Relaxed structures: Cmmm Ta5B6(010) on C2/m Sc2Si2O7(010)

6 cells of Ta5B6(010) on 2 of Sc2Si2O7(010), with [102] along [101]; the film is strained by −0.3% and −3.5% in the plane and +1.2% along its normal. The learned potential PET-MAD placed the film on the substrate, for up to three pairs of terminations. DFT then relaxed up to 6 Å on each side of the interface, with the rest of the substrate held and the rest of the film rigid, and the same atoms of each slab alone.

The interface (72 B, 70 O, 20 Sc, 20 Si and 60 Ta atoms), relaxed in r2SCAN+rVV10:
242
Lattice="3.2479 6.3531 0 -6.1141 6.3531 0 0 0 57.6" pbc="T T F"
O 0.714 1.758 7.036
O -2.15 4.596 7.034
O -0.719 8.111 7.036
O -3.583 10.949 7.034
Sc -0.717 3.176 7.117
Sc -2.15 9.529 7.117
O -3.774 6.353 8.224
O 0.907 6.353 8.224
Si -2.99 4.953 8.362
Si 1.691 4.953 8.362
Si -4.556 7.753 8.363
Si 0.125 7.753 8.363
O -1.839 2.424 8.564
O 0.405 3.931 8.565
O -3.272 8.777 8.564
O -1.029 10.284 8.565
O 0.653 1.441 9.736
O -2.086 4.913 9.736
O -0.78 7.794 9.736
O -3.519 11.266 9.736
Sc -0.717 3.177 10.143
Sc -2.15 9.531 10.143
Sc 0 0.001 11.073
Sc -1.433 6.354 11.073
O -1.366 1.674 11.389
O -0.069 4.68 11.39
O -2.799 8.027 11.389
O -1.502 11.034 11.39
O -3.057 3.177 12.716
O 1.624 3.177 12.716
Si -3.807 4.601 12.716
Si 0.874 4.601 12.716
O -2.588 5.679 12.716
O 2.093 5.679 12.716
O -4.959 7.027 12.716
O -0.278 7.027 12.716
Si -3.74 8.105 12.716
Si 0.941 8.105 12.716
O -1.378 1.675 14.057
O -0.055 4.678 14.057
O -2.812 8.028 14.057
O -1.488 11.031 14.057
Sc 0 0 14.336
Sc -1.433 6.353 14.336
Sc -0.717 3.177 15.345
Sc -2.15 9.53 15.345
O 0.662 1.502 15.624
O -2.095 4.851 15.624
O -0.771 7.855 15.624
O -3.528 11.204 15.624
O -1.872 2.503 16.965
O 0.439 3.85 16.965
Si -3.024 4.929 16.965
Si 1.657 4.929 16.965
O -3.774 6.353 16.965
O 0.907 6.353 16.965
Si -4.523 7.778 16.965
Si 0.158 7.778 16.965
O -3.305 8.856 16.965
O -0.994 10.203 16.965
O 0.662 1.502 18.305
O -2.095 4.851 18.305
O -0.771 7.855 18.305
O -3.528 11.204 18.305
Sc -0.717 3.177 18.584
Sc -2.15 9.53 18.584
Sc 0 0 19.593
Sc -1.433 6.353 19.593
O -1.378 1.675 19.872
O -0.055 4.678 19.872
O -2.812 8.028 19.872
O -1.488 11.031 19.872
O -3.057 3.177 21.213
O 1.624 3.177 21.213
Si -3.807 4.601 21.213
Si 0.874 4.601 21.213
O -2.588 5.679 21.213
O 2.093 5.679 21.213
O -4.959 7.027 21.213
O -0.278 7.027 21.213
Si -3.74 8.105 21.213
Si 0.941 8.105 21.213
O -1.358 1.691 22.537
O -0.056 4.71 22.544
O -2.809 7.996 22.544
O -1.509 11.016 22.537
Sc 0 0 22.858
Sc -1.433 6.353 22.85
Sc -0.639 3.207 23.784
Sc -2.228 9.499 23.782
O -3.461 11.134 24.15
O 0.595 1.571 24.15
O -2.149 5.021 24.221
O -0.718 7.682 24.225
O -1.835 2.608 25.262
O -1.03 10.096 25.261
Si -3.231 4.972 25.433
Si 0.367 7.732 25.434
O 0.491 4.058 25.489
O -4.199 6.245 25.526
O 1.336 6.46 25.529
O -3.358 8.649 25.487
Si 1.87 4.942 25.589
Si -4.737 7.762 25.59
O 0.379 1.697 26.85
O -3.242 11.008 26.848
Sc -0.856 3.408 26.856
O -2.525 4.732 26.879
O -0.336 7.974 26.882
Sc -2.005 9.286 26.85
B 1.62 3.178 29.017
Ta -2.978 4.772 28.952
B -4.514 6.343 28.971
B -1.435 6.356 29.049
B 1.643 6.368 28.972
Ta 0.109 7.94 28.96
Ta 0.071 1.56 29.101
B -1.482 3.148 29.073
B -1.39 9.565 29.07
Ta -2.946 11.149 29.068
Ta 0.107 4.788 29.558
Ta -2.978 7.924 29.558
Ta -1.512 3.17 31.345
Ta -4.563 6.343 31.344
Ta 1.693 6.366 31.345
Ta -1.36 9.544 31.342
Ta 1.623 3.18 31.378
Ta -1.436 6.356 31.378
B 0.028 1.59 32.088
B -3.027 4.767 32.13
B 0.089 4.764 32.062
B -2.96 7.947 32.061
B 0.156 7.945 32.126
B -2.898 11.122 32.099
B -1.531 1.592 33.143
B -4.588 4.766 33.145
B -1.477 4.762 33.14
B 1.662 4.776 33.128
B -4.533 7.935 33.124
B -1.394 7.95 33.138
Ta -0.002 0.003 33.909
Ta -3.059 3.179 33.921
Ta 0.059 3.18 33.899
Ta -2.997 6.362 33.906
Ta 0.126 6.35 33.906
Ta -2.93 9.531 33.901
Ta -1.531 1.591 35.736
Ta -4.588 4.768 35.736
Ta -1.467 4.768 35.736
Ta 1.653 4.767 35.736
Ta -4.524 7.944 35.736
Ta -1.404 7.944 35.736
B -0.002 0.003 36.477
B -3.059 3.18 36.477
B 0.062 3.18 36.477
B -2.995 6.356 36.477
B 0.125 6.356 36.477
B -2.932 9.533 36.477
B -1.498 3.18 37.45
B 1.622 3.18 37.45
B -4.556 6.356 37.45
B -1.435 6.356 37.45
B 1.686 6.356 37.45
B -1.371 9.533 37.45
Ta 0.03 1.592 38.355
Ta -3.027 4.768 38.355
Ta 0.094 4.768 38.355
Ta -2.963 7.945 38.355
Ta 0.158 7.945 38.355
Ta -2.9 11.121 38.355
B -1.498 3.179 39.26
B 1.623 3.179 39.26
B -4.555 6.356 39.26
B -1.435 6.356 39.26
B 1.686 6.356 39.26
B -1.371 9.533 39.26
B -0.001 0.003 40.233
B -3.059 3.179 40.233
B 0.062 3.179 40.233
B -2.995 6.356 40.233
B 0.126 6.356 40.233
B -2.931 9.533 40.233
Ta -1.53 1.591 40.975
Ta -4.588 4.767 40.975
Ta -1.467 4.767 40.975
Ta 1.654 4.767 40.975
Ta -4.524 7.944 40.975
Ta -1.403 7.944 40.975
Ta -0.002 0.003 42.794
Ta -3.059 3.179 42.794
Ta 0.062 3.179 42.794
Ta -2.995 6.356 42.794
Ta 0.125 6.356 42.794
Ta -2.932 9.533 42.794
B -1.53 1.591 43.548
B -4.587 4.768 43.548
B -1.467 4.768 43.548
B 1.654 4.768 43.548
B -4.524 7.944 43.548
B -1.403 7.944 43.548
B 0.03 1.591 44.598
B -3.027 4.768 44.598
B 0.094 4.768 44.598
B -2.963 7.944 44.598
B 0.157 7.944 44.598
B -2.9 11.121 44.598
Ta -1.499 3.179 45.352
Ta 1.622 3.179 45.352
Ta -4.556 6.356 45.352
Ta -1.435 6.356 45.352
Ta 1.686 6.356 45.352
Ta -1.372 9.532 45.352
Ta 0.029 1.589 47.172
Ta -3.029 4.766 47.172
Ta 0.092 4.766 47.172
Ta -2.965 7.943 47.172
Ta 0.156 7.943 47.172
Ta -2.901 11.119 47.172
B -1.501 3.178 47.916
B 1.619 3.178 47.916
B -4.558 6.354 47.916
B -1.438 6.354 47.916
B 1.683 6.354 47.916
B -1.374 9.531 47.916
B 0.059 3.177 48.873
B -2.998 6.353 48.873
B 0.123 6.353 48.873
B 3.244 6.353 48.873
B -2.934 9.53 48.873
B 0.187 9.53 48.873
Ta -1.469 4.765 49.843
Ta 1.652 4.765 49.843
Ta -4.526 7.942 49.843
Ta -1.405 7.942 49.843
Ta 1.715 7.942 49.843
Ta -1.342 11.118 49.843
B -0.002 0.002 50.602
B -3.059 3.178 50.602
B 0.062 3.178 50.602
B -2.995 6.355 50.602
B 0.125 6.355 50.602
B -2.932 9.531 50.602

The strained slab of Cmmm Ta5B6(010) alone (72 B and 60 Ta atoms), relaxed in r2SCAN+rVV10:
132
Lattice="3.2479 6.3531 0 -6.1141 6.3531 0 0 0 34.56" pbc="T T F"
B -1.497 3.18 6.437
B 1.624 3.181 6.437
B -4.554 6.357 6.437
B -1.433 6.357 6.437
B 1.688 6.357 6.437
B -1.369 9.534 6.437
Ta 0.032 1.592 6.886
Ta -3.025 4.769 6.886
Ta 0.095 4.769 6.886
Ta -2.962 7.945 6.886
Ta 0.159 7.946 6.886
Ta -2.898 11.122 6.886
Ta -1.497 3.181 8.813
Ta 1.623 3.181 8.813
Ta -4.554 6.357 8.813
Ta -1.434 6.357 8.813
Ta 1.687 6.357 8.813
Ta -1.37 9.534 8.813
B 0.031 1.592 9.501
B -3.026 4.769 9.501
B 0.095 4.769 9.501
B -2.962 7.946 9.501
B 0.158 7.945 9.501
B -2.899 11.122 9.501
B -1.529 1.592 10.595
B -4.586 4.769 10.595
B -1.466 4.769 10.595
B 1.655 4.769 10.595
B -4.523 7.946 10.595
B -1.402 7.946 10.595
Ta -0.001 0.004 11.342
Ta -3.058 3.181 11.342
Ta 0.063 3.181 11.342
Ta -2.994 6.357 11.342
Ta 0.127 6.357 11.342
Ta -2.93 9.534 11.342
Ta -1.529 1.593 13.163
Ta -4.586 4.769 13.163
Ta -1.465 4.769 13.163
Ta 1.655 4.769 13.163
Ta -4.522 7.946 13.163
Ta -1.402 7.946 13.163
B 0 0.005 13.904
B -3.057 3.181 13.904
B 0.063 3.181 13.904
B -2.994 6.358 13.904
B 0.127 6.358 13.904
B -2.93 9.534 13.904
B -1.497 3.181 14.877
B 1.624 3.181 14.877
B -4.554 6.358 14.877
B -1.433 6.358 14.877
B 1.688 6.358 14.877
B -1.369 9.534 14.877
Ta 0.032 1.593 15.782
Ta -3.025 4.77 15.782
Ta 0.096 4.77 15.782
Ta -2.961 7.947 15.782
Ta 0.159 7.947 15.782
Ta -2.898 11.123 15.782
B -1.496 3.181 16.687
B 1.624 3.181 16.687
B -4.553 6.358 16.687
B -1.433 6.358 16.687
B 1.688 6.358 16.687
B -1.369 9.534 16.687
B 0 0.004 17.66
B -3.057 3.181 17.66
B 0.064 3.181 17.66
B -2.993 6.358 17.66
B 0.127 6.358 17.66
B -2.93 9.534 17.66
Ta -1.529 1.593 18.401
Ta -4.586 4.769 18.401
Ta -1.465 4.769 18.401
Ta 1.656 4.769 18.401
Ta -4.522 7.946 18.401
Ta -1.401 7.946 18.401
Ta 0 0.004 20.221
Ta -3.057 3.181 20.221
Ta 0.063 3.181 20.221
Ta -2.994 6.358 20.221
Ta 0.127 6.358 20.221
Ta -2.93 9.534 20.221
B -1.529 1.593 20.975
B -4.586 4.769 20.975
B -1.465 4.769 20.975
B 1.656 4.769 20.975
B -4.522 7.946 20.975
B -1.401 7.946 20.975
B 0.032 1.593 22.024
B -3.025 4.769 22.024
B 0.096 4.769 22.024
B -2.962 7.946 22.024
B 0.159 7.946 22.024
B -2.898 11.123 22.024
Ta -1.497 3.181 22.779
Ta 1.624 3.181 22.779
Ta -4.554 6.357 22.779
Ta -1.433 6.357 22.779
Ta 1.687 6.357 22.779
Ta -1.37 9.534 22.779
Ta 0.03 1.591 24.598
Ta -3.027 4.768 24.598
Ta 0.094 4.768 24.598
Ta -2.963 7.944 24.598
Ta 0.157 7.944 24.598
Ta -2.9 11.121 24.598
B -1.5 3.179 25.342
B 1.621 3.179 25.342
B -4.557 6.356 25.342
B -1.436 6.356 25.342
B 1.685 6.356 25.342
B -1.372 9.533 25.342
B -0.003 0.002 26.299
B -3.06 3.178 26.299
B 0.061 3.178 26.299
B -2.996 6.355 26.299
B 0.125 6.355 26.299
B -2.932 9.531 26.299
Ta -1.531 1.59 27.269
Ta -4.588 4.767 27.269
Ta -1.467 4.767 27.269
Ta 1.653 4.767 27.269
Ta -4.524 7.943 27.269
Ta -1.404 7.943 27.269
B 0 0.004 28.028
B -3.057 3.18 28.028
B 0.063 3.18 28.028
B -2.994 6.357 28.028
B 0.127 6.357 28.028
B -2.93 9.533 28.028

The interface (72 B, 70 O, 20 Sc, 20 Si and 60 Ta atoms), relaxed in r2SCAN+rVV10:
242
Lattice="3.2479 6.3531 0 -6.1141 6.3531 0 0 0 57.6" pbc="T T F"
O 0.714 1.758 7.202
O -2.15 4.596 7.199
O -0.719 8.111 7.202
O -3.583 10.949 7.199
Sc -0.717 3.176 7.283
Sc -2.15 9.529 7.283
O -3.774 6.353 8.389
O 0.907 6.353 8.389
Si -2.99 4.953 8.527
Si 1.691 4.953 8.527
Si -4.556 7.753 8.528
Si 0.125 7.753 8.528
O -1.839 2.424 8.729
O 0.405 3.931 8.73
O -3.272 8.777 8.729
O -1.029 10.284 8.73
O 0.653 1.441 9.901
O -2.086 4.913 9.902
O -0.78 7.794 9.901
O -3.519 11.266 9.902
Sc -0.717 3.177 10.308
Sc -2.15 9.531 10.308
Sc 0 0.001 11.238
Sc -1.433 6.354 11.238
O -1.366 1.674 11.554
O -0.069 4.68 11.555
O -2.799 8.027 11.554
O -1.502 11.034 11.555
O -3.057 3.177 12.882
O 1.624 3.177 12.882
Si -3.807 4.601 12.882
Si 0.874 4.601 12.882
O -2.588 5.679 12.882
O 2.093 5.679 12.882
O -4.959 7.027 12.882
O -0.278 7.027 12.882
Si -3.74 8.105 12.882
Si 0.941 8.105 12.882
O -1.378 1.675 14.222
O -0.055 4.678 14.222
O -2.812 8.028 14.222
O -1.488 11.031 14.222
Sc 0 0 14.501
Sc -1.433 6.353 14.501
Sc -0.717 3.177 15.51
Sc -2.15 9.53 15.51
O 0.662 1.502 15.79
O -2.095 4.851 15.79
O -0.771 7.855 15.79
O -3.528 11.204 15.79
O -1.872 2.503 17.13
O 0.439 3.85 17.13
Si -3.024 4.929 17.13
Si 1.657 4.929 17.13
O -3.774 6.353 17.13
O 0.907 6.353 17.13
Si -4.523 7.778 17.13
Si 0.158 7.778 17.13
O -3.305 8.856 17.13
O -0.994 10.203 17.13
O 0.662 1.502 18.47
O -2.095 4.851 18.47
O -0.771 7.855 18.47
O -3.528 11.204 18.47
Sc -0.717 3.177 18.75
Sc -2.15 9.53 18.75
Sc 0 0 19.758
Sc -1.433 6.353 19.758
O -1.378 1.675 20.038
O -0.055 4.678 20.038
O -2.812 8.028 20.038
O -1.488 11.031 20.038
O -3.057 3.177 21.378
O 1.624 3.177 21.378
Si -3.807 4.601 21.378
Si 0.874 4.601 21.378
O -2.588 5.679 21.378
O 2.093 5.679 21.378
O -4.959 7.027 21.378
O -0.278 7.027 21.378
Si -3.74 8.105 21.378
Si 0.941 8.105 21.378
O -1.364 1.69 22.705
O -0.052 4.71 22.71
O -2.799 7.996 22.703
O -1.508 11.018 22.701
Sc 0.002 0.005 23.021
Sc -1.429 6.346 23.015
Sc -2.223 9.501 23.94
Sc -0.644 3.213 23.959
O 0.618 1.577 24.276
O -3.464 11.128 24.311
O -2.13 4.977 24.361
O -0.718 7.659 24.412
O -1.828 2.596 25.442
O -1.021 10.084 25.43
Si -3.2 4.947 25.586
O -4.152 6.237 25.624
Si 0.378 7.72 25.608
O -3.34 8.652 25.622
O 0.478 4.059 25.665
Si 1.857 4.93 25.74
O 1.351 6.453 25.704
Si -4.71 7.747 25.713
O 0.422 1.675 26.963
O -2.501 4.721 27.035
Sc -1.983 9.232 26.996
O -3.241 11.003 27.006
Sc -0.798 3.298 27.067
O -0.313 7.96 27.069
Ta -3.006 4.793 29.071
Ta 0.076 7.957 29.148
Ta -3.007 11.145 29.103
B 1.553 3.175 29.217
B -4.567 6.359 29.161
B 1.597 6.37 29.201
B -1.431 9.585 29.231
B -1.527 3.173 29.27
B -1.476 6.377 29.256
Ta -0.008 1.555 29.582
Ta 0.064 4.815 29.747
Ta -3.018 7.94 29.734
Ta -1.565 3.188 31.543
Ta -4.603 6.353 31.542
Ta -1.407 9.564 31.52
Ta 1.586 3.198 31.57
Ta -1.48 6.37 31.571
Ta 1.653 6.369 31.555
B -0.014 1.612 32.218
B -3.001 7.961 32.249
B -3.069 4.786 32.339
B 0.043 4.773 32.262
B 0.108 7.952 32.297
B -2.939 11.134 32.322
B -4.568 7.947 33.241
B -1.513 4.78 33.267
B 1.611 4.784 33.267
B -1.442 7.968 33.253
B 1.673 7.959 33.254
B -1.381 11.128 33.267
Ta 0.019 3.193 34.167
Ta -3.04 6.368 34.181
Ta 0.084 6.373 34.179
Ta 3.201 6.369 34.175
Ta -2.971 9.544 34.178
Ta 0.143 9.546 34.184
B -1.51 4.781 35.076
B 1.611 4.781 35.076
B -4.567 7.958 35.076
B -1.446 7.958 35.076
B 1.675 7.958 35.076
B -1.382 11.134 35.076
B -0.013 1.605 36.049
B -3.07 4.781 36.049
B 0.051 4.781 36.049
B -3.006 7.958 36.049
B 0.114 7.958 36.049
B -2.943 11.134 36.049
Ta -1.542 3.192 36.791
Ta 1.579 3.192 36.791
Ta -4.599 6.369 36.791
Ta -1.478 6.369 36.791
Ta 1.642 6.369 36.791
Ta -1.415 9.546 36.791
Ta -0.013 1.605 38.61
Ta -3.071 4.781 38.61
Ta 0.05 4.781 38.61
Ta -3.007 7.958 38.61
Ta 0.114 7.958 38.61
Ta -2.943 11.134 38.61
B -1.542 3.193 39.364
B 1.579 3.193 39.364
B -4.599 6.369 39.364
B -1.478 6.369 39.364
B 1.643 6.369 39.364
B -1.415 9.546 39.364
B 0.019 3.193 40.413
B -3.038 6.369 40.413
B 0.082 6.369 40.413
B 3.203 6.369 40.413
B -2.975 9.546 40.413
B 0.146 9.546 40.413
Ta -1.51 4.781 41.168
Ta 1.61 4.781 41.168
Ta -4.567 7.957 41.168
Ta -1.447 7.957 41.168
Ta 1.674 7.957 41.168
Ta -1.383 11.134 41.168
Ta 0.018 3.193 42.987
Ta -3.039 6.369 42.987
Ta 0.082 6.369 42.987
Ta 3.202 6.369 42.987
Ta -2.975 9.546 42.987
Ta 0.145 9.546 42.987
B -1.51 4.781 43.728
B 1.61 4.781 43.728
B -4.567 7.958 43.728
B -1.447 7.958 43.728
B 1.674 7.958 43.728
B -1.383 11.134 43.728
B -0.013 1.605 44.701
B -3.07 4.781 44.701
B 0.05 4.781 44.701
B -3.007 7.958 44.701
B 0.114 7.958 44.701
B -2.943 11.134 44.701
Ta -1.542 3.193 45.606
Ta 1.579 3.193 45.606
Ta -4.599 6.37 45.606
Ta -1.478 6.37 45.606
Ta 1.643 6.37 45.606
Ta -1.414 9.546 45.606
B -0.013 1.604 46.489
B -3.07 4.781 46.489
B 0.051 4.781 46.489
B -3.006 7.957 46.489
B 0.115 7.957 46.489
B -2.943 11.134 46.489
B -1.508 4.781 47.498
B 1.612 4.781 47.498
B -4.565 7.957 47.498
B -1.445 7.957 47.498
B 1.676 7.957 47.498
B -1.381 11.134 47.498
Ta 0.021 3.192 48.181
Ta -3.037 6.369 48.181
Ta 0.084 6.369 48.181
Ta 3.205 6.369 48.181
Ta -2.973 9.545 48.181
Ta 0.148 9.545 48.181
Ta -1.504 4.78 50.074
Ta 1.616 4.78 50.074
Ta -4.561 7.956 50.074
Ta -1.441 7.956 50.074
Ta 1.68 7.956 50.074
Ta -1.377 11.133 50.074
B 0.024 3.191 50.484
B -3.033 6.368 50.484
B 0.088 6.368 50.484
B 3.209 6.368 50.484
B -2.969 9.544 50.484
B 0.152 9.544 50.484

The strained slab of Cmmm Ta5B6(010) alone (72 B and 60 Ta atoms), relaxed in r2SCAN+rVV10:
132
Lattice="3.2479 6.3531 0 -6.1141 6.3531 0 0 0 34.56" pbc="T T F"
B -1.499 3.186 6.591
B 1.622 3.185 6.591
B -4.556 6.362 6.591
B -1.435 6.362 6.591
B 1.685 6.362 6.591
B -1.372 9.539 6.591
Ta 0.029 1.597 7.02
Ta -3.028 4.774 7.02
Ta 0.093 4.774 7.02
Ta -2.964 7.95 7.02
Ta 0.157 7.95 7.02
Ta -2.9 11.127 7.02
Ta -1.5 3.186 8.959
Ta 1.621 3.186 8.959
Ta -4.557 6.362 8.959
Ta -1.436 6.362 8.959
Ta 1.685 6.362 8.959
Ta -1.372 9.539 8.959
B 0.029 1.597 9.638
B -3.028 4.774 9.638
B 0.092 4.774 9.638
B -2.965 7.951 9.638
B 0.156 7.951 9.638
B -2.901 11.127 9.638
B -1.532 1.597 10.66
B -4.589 4.774 10.66
B -1.468 4.774 10.66
B 1.653 4.774 10.66
B -4.525 7.951 10.66
B -1.404 7.95 10.66
Ta -0.003 0.009 11.568
Ta -3.06 3.186 11.568
Ta 0.06 3.186 11.568
Ta -2.997 6.362 11.568
Ta 0.124 6.362 11.568
Ta -2.933 9.539 11.568
B -1.532 1.598 12.464
B -4.589 4.774 12.464
B -1.468 4.774 12.464
B 1.653 4.774 12.464
B -4.525 7.951 12.464
B -1.404 7.951 12.464
B 0.029 1.597 13.437
B -3.029 4.774 13.437
B 0.092 4.774 13.437
B -2.965 7.951 13.437
B 0.156 7.951 13.437
B -2.901 11.127 13.437
Ta -1.5 3.185 14.178
Ta 1.62 3.185 14.178
Ta -4.557 6.362 14.178
Ta -1.437 6.362 14.178
Ta 1.684 6.362 14.178
Ta -1.373 9.539 14.178
Ta 0.028 1.597 15.997
Ta -3.029 4.774 15.997
Ta 0.092 4.774 15.997
Ta -2.965 7.95 15.997
Ta 0.155 7.95 15.997
Ta -2.902 11.127 15.997
B -1.5 3.186 16.752
B 1.621 3.186 16.752
B -4.557 6.362 16.752
B -1.437 6.362 16.752
B 1.684 6.362 16.752
B -1.373 9.539 16.752
B -0.003 0.009 17.801
B -3.06 3.186 17.801
B 0.06 3.186 17.801
B -2.997 6.362 17.801
B 0.124 6.362 17.801
B -2.933 9.539 17.801
Ta -1.532 1.597 18.556
Ta -4.589 4.774 18.556
Ta -1.469 4.774 18.556
Ta 1.652 4.774 18.556
Ta -4.526 7.95 18.556
Ta -1.405 7.95 18.556
Ta -0.004 0.009 20.375
Ta -3.061 3.186 20.375
Ta 0.06 3.185 20.375
Ta -2.997 6.362 20.375
Ta 0.123 6.362 20.375
Ta -2.934 9.539 20.375
B -1.532 1.598 21.116
B -4.589 4.774 21.116
B -1.469 4.774 21.116
B 1.652 4.774 21.116
B -4.526 7.951 21.116
B -1.405 7.951 21.116
B 0.028 1.598 22.089
B -3.029 4.774 22.089
B 0.092 4.774 22.089
B -2.965 7.951 22.089
B 0.156 7.951 22.089
B -2.901 11.127 22.089
Ta -1.5 3.186 22.994
Ta 1.621 3.186 22.994
Ta -4.557 6.363 22.994
Ta -1.436 6.363 22.994
Ta 1.684 6.363 22.994
Ta -1.373 9.539 22.994
B 0.029 1.597 23.876
B -3.028 4.774 23.876
B 0.093 4.774 23.876
B -2.965 7.95 23.876
B 0.156 7.95 23.876
B -2.901 11.127 23.876
B -1.53 1.597 24.886
B -4.587 4.774 24.886
B -1.467 4.774 24.886
B 1.654 4.774 24.886
B -4.524 7.95 24.886
B -1.403 7.95 24.886
Ta -0.001 0.008 25.569
Ta -3.058 3.185 25.569
Ta 0.062 3.185 25.569
Ta -2.995 6.362 25.569
Ta 0.126 6.361 25.569
Ta -2.931 9.538 25.569
Ta -1.526 1.596 27.461
Ta -4.583 4.773 27.461
Ta -1.463 4.773 27.461
Ta 1.658 4.773 27.461
Ta -4.52 7.949 27.461
Ta -1.399 7.949 27.461
B 0.003 0.008 27.872
B -3.054 3.184 27.872
B 0.066 3.184 27.872
B -2.991 6.361 27.872
B 0.13 6.361 27.872
B -2.927 9.537 27.872
